Relaxed structures from a DFT study of the etch step *RuO3 + *O → RuO4(g) (the Ru is an adatom, and takes O from the terrace) on Ru(0001) with 1.0 O per nm² on its terrace

They can include metastable forms and reference structures, such as a clean host or a free molecule. Learned potentials proposed many of the starting structures, and made any amorphous part.

A slab (O4Ru65), relaxed in r2SCAN+rVV10 with the first 32 atoms held:
69
Lattice="10.788 0 0 -5.394 9.3427 0 0 0 22.5" pbc="T T F"
Ru 0 1.557 6
Ru 2.697 1.557 6
Ru 5.394 1.557 6
Ru 8.091 1.557 6
Ru -1.348 3.893 6
Ru 1.349 3.893 6
Ru 4.046 3.893 6
Ru 6.743 3.893 6
Ru -2.697 6.229 6
Ru 0 6.229 6
Ru 2.697 6.229 6
Ru 5.394 6.229 6
Ru -4.045 8.564 6
Ru -1.348 8.564 6
Ru 1.349 8.564 6
Ru 4.046 8.564 6
Ru 1.349 0.779 8.126
Ru 4.045 0.779 8.126
Ru 6.743 0.779 8.126
Ru 9.44 0.779 8.126
Ru 0 3.114 8.126
Ru 2.697 3.114 8.126
Ru 5.394 3.114 8.126
Ru 8.091 3.114 8.126
Ru -1.348 5.45 8.126
Ru 1.349 5.45 8.126
Ru 4.046 5.45 8.126
Ru 6.743 5.45 8.126
Ru -2.697 7.786 8.126
Ru 0 7.786 8.126
Ru 2.697 7.786 8.126
Ru 5.394 7.786 8.126
Ru 2.693 1.558 10.242
Ru -1.347 3.899 10.214
Ru 4.055 3.885 10.229
Ru -0.034 6.246 10.22
Ru 2.721 6.242 10.233
Ru 5.392 6.236 10.243
Ru -1.351 8.559 10.25
Ru 0.007 1.568 10.267
Ru 5.398 1.567 10.268
Ru 8.086 1.565 10.264
Ru 1.35 3.866 10.285
Ru 6.742 3.871 10.281
Ru -2.683 6.227 10.26
Ru -4.047 8.576 10.261
Ru 1.354 8.565 10.263
Ru 4.028 8.552 10.257
Ru 4.039 0.747 12.289
Ru 9.434 0.732 12.293
Ru 1.346 0.826 12.308
Ru 6.754 0.801 12.309
Ru 1.329 5.476 12.265
Ru 6.742 5.499 12.279
Ru -2.677 7.769 12.303
Ru -0.018 7.764 12.295
Ru 5.433 7.813 12.291
Ru 0.055 3.058 12.383
Ru 2.623 3.074 12.422
Ru 5.465 3.075 12.375
Ru 7.992 3.062 12.371
Ru -1.35 5.55 12.359
Ru 4.094 5.557 12.366
Ru 2.71 7.744 12.398
O -1.39 3.884 13.467
O 4.03 3.929 13.65
O 3.354 6.511 14.001
Ru 2.319 4.854 14.407
O 1.308 4.731 15.716

A slab (O4Ru65), relaxed in r2SCAN+rVV10 with the first 32 atoms held:
69
Lattice="10.788 0 0 -5.394 9.3427 0 0 0 22.5" pbc="T T F"
Ru 0 1.557 6
Ru 2.697 1.557 6
Ru 5.394 1.557 6
Ru 8.091 1.557 6
Ru -1.348 3.893 6
Ru 1.349 3.893 6
Ru 4.046 3.893 6
Ru 6.743 3.893 6
Ru -2.697 6.229 6
Ru 0 6.229 6
Ru 2.697 6.229 6
Ru 5.394 6.229 6
Ru -4.045 8.564 6
Ru -1.348 8.564 6
Ru 1.349 8.564 6
Ru 4.046 8.564 6
Ru 1.349 0.779 8.126
Ru 4.045 0.779 8.126
Ru 6.743 0.779 8.126
Ru 9.44 0.779 8.126
Ru 0 3.114 8.126
Ru 2.697 3.114 8.126
Ru 5.394 3.114 8.126
Ru 8.091 3.114 8.126
Ru -1.348 5.45 8.126
Ru 1.349 5.45 8.126
Ru 4.046 5.45 8.126
Ru 6.743 5.45 8.126
Ru -2.697 7.786 8.126
Ru 0 7.786 8.126
Ru 2.697 7.786 8.126
Ru 5.394 7.786 8.126
Ru 2.709 1.544 10.225
Ru 1.352 3.89 10.237
Ru -0.011 6.236 10.228
Ru -1.346 8.565 10.248
Ru 1.351 8.561 10.243
Ru 4.039 8.562 10.223
Ru -0.02 1.565 10.269
Ru 5.385 1.57 10.253
Ru 8.105 1.563 10.266
Ru -1.337 3.886 10.258
Ru 4.05 3.894 10.251
Ru 6.743 3.891 10.252
Ru -2.703 6.225 10.256
Ru 2.688 6.22 10.272
Ru 5.38 6.231 10.275
Ru -4.057 8.548 10.273
Ru 1.387 0.766 12.272
Ru 4.062 0.775 12.282
Ru 6.698 0.806 12.29
Ru 2.688 2.998 12.336
Ru 5.42 3.076 12.298
Ru 8.125 3.097 12.312
Ru -1.373 5.46 12.286
Ru 6.756 5.476 12.301
Ru -2.715 7.771 12.302
Ru 0.008 7.832 12.282
Ru 2.646 7.795 12.344
Ru 9.438 0.881 12.377
Ru 0.025 3.079 12.379
Ru 4.113 5.399 12.423
Ru 1.257 5.569 12.364
Ru 5.486 7.731 12.364
O 4.065 8.587 13.474
O 1.534 2.898 14.006
O 1.215 5.888 14.32
Ru 2.453 4.567 14.362
O 4.195 5.049 14.397

A slab (O4Ru65), relaxed in r2SCAN+rVV10 with the first 32 atoms held:
69
Lattice="10.788 0 0 -5.394 9.3427 0 0 0 22.5" pbc="T T F"
Ru 0 1.557 6
Ru 2.697 1.557 6
Ru 5.394 1.557 6
Ru 8.091 1.557 6
Ru -1.348 3.893 6
Ru 1.349 3.893 6
Ru 4.046 3.893 6
Ru 6.743 3.893 6
Ru -2.697 6.229 6
Ru 0 6.229 6
Ru 2.697 6.229 6
Ru 5.394 6.229 6
Ru -4.045 8.564 6
Ru -1.348 8.564 6
Ru 1.349 8.564 6
Ru 4.046 8.564 6
Ru 1.349 0.779 8.126
Ru 4.045 0.779 8.126
Ru 6.743 0.779 8.126
Ru 9.44 0.779 8.126
Ru 0 3.114 8.126
Ru 2.697 3.114 8.126
Ru 5.394 3.114 8.126
Ru 8.091 3.114 8.126
Ru -1.348 5.45 8.126
Ru 1.349 5.45 8.126
Ru 4.046 5.45 8.126
Ru 6.743 5.45 8.126
Ru -2.697 7.786 8.126
Ru 0 7.786 8.126
Ru 2.697 7.786 8.126
Ru 5.394 7.786 8.126
Ru 0.008 1.57 10.249
Ru 2.686 1.562 10.239
Ru -1.349 3.893 10.249
Ru 6.733 3.895 10.248
Ru 5.392 6.232 10.239
Ru 1.351 8.56 10.213
Ru 5.401 1.56 10.264
Ru 8.079 1.557 10.261
Ru 1.354 3.888 10.255
Ru 4.033 3.901 10.263
Ru -2.699 6.225 10.258
Ru -0.003 6.239 10.261
Ru 2.695 6.227 10.275
Ru -4.057 8.567 10.257
Ru -1.341 8.561 10.267
Ru 4.037 8.558 10.252
Ru 1.334 0.75 12.29
Ru 4.008 0.784 12.281
Ru 9.484 0.81 12.29
Ru -0.058 3.096 12.291
Ru 5.439 3.077 12.293
Ru 8.067 3.094 12.303
Ru -1.368 5.475 12.297
Ru 6.759 5.453 12.287
Ru -2.675 7.788 12.296
Ru 5.359 7.813 12.29
Ru 6.738 0.879 12.369
Ru 2.685 3.002 12.397
Ru 1.257 5.454 12.389
Ru 4.137 5.522 12.41
Ru -0.109 7.745 12.359
Ru 2.771 7.789 12.353
O 1.332 8.578 13.458
O 2.678 2.844 14.392
Ru 2.715 4.652 14.382
O 1.141 5.543 14.378
O 4.293 5.536 14.407

A slab (O4Ru65), relaxed in r2SCAN+rVV10 with the first 32 atoms held:
69
Lattice="10.788 0 0 -5.394 9.3427 0 0 0 22.5" pbc="T T F"
Ru 0 1.557 6
Ru 2.697 1.557 6
Ru 5.394 1.557 6
Ru 8.091 1.557 6
Ru -1.348 3.893 6
Ru 1.349 3.893 6
Ru 4.046 3.893 6
Ru 6.743 3.893 6
Ru -2.697 6.229 6
Ru 0 6.229 6
Ru 2.697 6.229 6
Ru 5.394 6.229 6
Ru -4.045 8.564 6
Ru -1.348 8.564 6
Ru 1.349 8.564 6
Ru 4.046 8.564 6
Ru 1.349 0.779 8.126
Ru 4.045 0.779 8.126
Ru 6.743 0.779 8.126
Ru 9.44 0.779 8.126
Ru 0 3.114 8.126
Ru 2.697 3.114 8.126
Ru 5.394 3.114 8.126
Ru 8.091 3.114 8.126
Ru -1.348 5.45 8.126
Ru 1.349 5.45 8.126
Ru 4.046 5.45 8.126
Ru 6.743 5.45 8.126
Ru -2.697 7.786 8.126
Ru 0 7.786 8.126
Ru 2.697 7.786 8.126
Ru 5.394 7.786 8.126
Ru -0.002 1.573 10.233
Ru 5.395 1.557 10.239
Ru -1.338 3.887 10.234
Ru 1.347 8.57 10.24
Ru 2.695 1.557 10.266
Ru 8.092 1.56 10.268
Ru 1.331 3.887 10.276
Ru 4.037 3.889 10.256
Ru 6.741 3.89 10.263
Ru -2.697 6.229 10.255
Ru -0.004 6.229 10.267
Ru 2.688 6.227 10.257
Ru 5.38 6.223 10.262
Ru -4.048 8.568 10.254
Ru -1.35 8.568 10.258
Ru 4.04 8.569 10.263
Ru 4.03 0.748 12.295
Ru 6.775 0.801 12.302
Ru 5.442 3.111 12.295
Ru 4.064 5.463 12.294
Ru 6.703 5.469 12.289
Ru 5.386 7.746 12.289
Ru -2.694 7.792 12.292
Ru -0.041 7.794 12.295
Ru 2.716 7.834 12.295
Ru 1.403 0.709 12.35
Ru 9.384 0.718 12.362
Ru 2.824 3.06 12.382
Ru 8.006 3.1 12.363
Ru -1.384 5.538 12.35
Ru 1.362 5.596 12.381
Ru 0.006 3.121 12.465
O -0.006 1.394 13.555
O -1.498 3.977 13.553
Ru 1.622 4.058 14.304
O 2.941 2.839 14.381
O 1.245 5.814 14.381

A slab (O4Ru65), relaxed in r2SCAN+rVV10 with the first 32 atoms held:
69
Lattice="10.788 0 0 -5.394 9.3427 0 0 0 22.5" pbc="T T F"
Ru 0 1.557 6
Ru 2.697 1.557 6
Ru 5.394 1.557 6
Ru 8.091 1.557 6
Ru -1.348 3.893 6
Ru 1.349 3.893 6
Ru 4.046 3.893 6
Ru 6.743 3.893 6
Ru -2.697 6.229 6
Ru 0 6.229 6
Ru 2.697 6.229 6
Ru 5.394 6.229 6
Ru -4.045 8.564 6
Ru -1.348 8.564 6
Ru 1.349 8.564 6
Ru 4.046 8.564 6
Ru 1.349 0.779 8.126
Ru 4.045 0.779 8.126
Ru 6.743 0.779 8.126
Ru 9.44 0.779 8.126
Ru 0 3.114 8.126
Ru 2.697 3.114 8.126
Ru 5.394 3.114 8.126
Ru 8.091 3.114 8.126
Ru -1.348 5.45 8.126
Ru 1.349 5.45 8.126
Ru 4.046 5.45 8.126
Ru 6.743 5.45 8.126
Ru -2.697 7.786 8.126
Ru 0 7.786 8.126
Ru 2.697 7.786 8.126
Ru 5.394 7.786 8.126
Ru 2.704 1.561 10.247
Ru 5.384 1.562 10.245
Ru 1.355 3.898 10.25
Ru 4.042 3.879 10.244
Ru 6.731 3.896 10.25
Ru -2.696 6.237 10.247
Ru -0.006 6.239 10.247
Ru 2.659 6.244 10.238
Ru 5.427 6.243 10.238
Ru -1.35 8.561 10.249
Ru 4.043 8.569 10.241
Ru 0.005 1.565 10.253
Ru 8.08 1.567 10.254
Ru -1.351 3.905 10.271
Ru -4.044 8.577 10.267
Ru 1.342 8.579 10.268
Ru 4.042 5.716 12.243
Ru 1.323 0.794 12.302
Ru 4.043 0.781 12.348
Ru 6.762 0.796 12.303
Ru 9.436 0.789 12.284
Ru -0.017 3.089 12.295
Ru 8.102 3.09 12.296
Ru -1.348 5.473 12.301
Ru -2.698 7.795 12.294
Ru -0.003 7.796 12.296
Ru 2.642 7.821 12.306
Ru 5.443 7.82 12.306
Ru 1.349 5.406 12.374
Ru 6.737 5.407 12.371
Ru 2.611 3.081 12.474
Ru 5.478 3.078 12.479
O 4.041 2.187 13.853
O 2.025 4.315 13.981
O 6.061 4.315 13.981
O 4.046 6.224 14.105
Ru 4.043 4.292 14.162

A slab (O4Ru65), relaxed in r2SCAN+rVV10 with the first 32 atoms held:
69
Lattice="10.788 0 0 -5.394 9.3427 0 0 0 22.5" pbc="T T F"
Ru 0 1.557 6
Ru 2.697 1.557 6
Ru 5.394 1.557 6
Ru 8.091 1.557 6
Ru -1.348 3.893 6
Ru 1.349 3.893 6
Ru 4.046 3.893 6
Ru 6.743 3.893 6
Ru -2.697 6.229 6
Ru 0 6.229 6
Ru 2.697 6.229 6
Ru 5.394 6.229 6
Ru -4.045 8.564 6
Ru -1.348 8.564 6
Ru 1.349 8.564 6
Ru 4.046 8.564 6
Ru 1.349 0.779 8.126
Ru 4.045 0.779 8.126
Ru 6.743 0.779 8.126
Ru 9.44 0.779 8.126
Ru 0 3.114 8.126
Ru 2.697 3.114 8.126
Ru 5.394 3.114 8.126
Ru 8.091 3.114 8.126
Ru -1.348 5.45 8.126
Ru 1.349 5.45 8.126
Ru 4.046 5.45 8.126
Ru 6.743 5.45 8.126
Ru -2.697 7.786 8.126
Ru 0 7.786 8.126
Ru 2.697 7.786 8.126
Ru 5.394 7.786 8.126
Ru 2.699 1.557 10.245
Ru 5.389 1.558 10.244
Ru 1.346 3.907 10.241
Ru 4.042 3.868 10.242
Ru 6.74 3.906 10.242
Ru -2.695 6.233 10.249
Ru -0.006 6.234 10.249
Ru 2.658 6.244 10.236
Ru 5.428 6.244 10.235
Ru 4.043 8.565 10.246
Ru 0.008 1.563 10.257
Ru 8.077 1.565 10.258
Ru -1.351 3.896 10.275
Ru -4.046 8.566 10.258
Ru -1.35 8.569 10.271
Ru 1.345 8.567 10.258
Ru 4.043 5.57 12.24
Ru 1.321 0.754 12.301
Ru 4.042 0.786 12.318
Ru 6.764 0.754 12.302
Ru 9.435 0.769 12.292
Ru 0.002 3.094 12.299
Ru 8.084 3.093 12.299
Ru -1.349 5.457 12.302
Ru -2.704 7.774 12.301
Ru 0.003 7.773 12.302
Ru 2.691 7.815 12.298
Ru 5.394 7.813 12.296
Ru 2.629 3.097 12.438
Ru 5.457 3.097 12.442
Ru 1.37 5.426 12.387
Ru 6.716 5.426 12.386
O 4.041 2.475 13.841
O 2.013 4.319 13.958
O 6.072 4.321 13.958
Ru 4.041 4.44 14.371
O 4.045 5.471 15.682
